Relaxed crystal structures

Ta3Ga2C (P4132), relaxed in r2SCAN:
{"group": "P4_132", "cell": {"a": 7.029}, "sites": [["Ta", "12d", 0.125, 0.2046, 0.4546], ["Ga", "8c", 0.069, 0.069, 0.069], ["C", "4a", 0.375, 0.375, 0.375]]}

Ta3Ga2N (P4132), relaxed in PBEsol:
{"group": "P4_132", "cell": {"a": 6.95}, "sites": [["Ta", "12d", 0.125, 0.2047, 0.4547], ["Ga", "8c", 0.0685, 0.0685, 0.0685], ["N", "4a", 0.375, 0.375, 0.375]]}
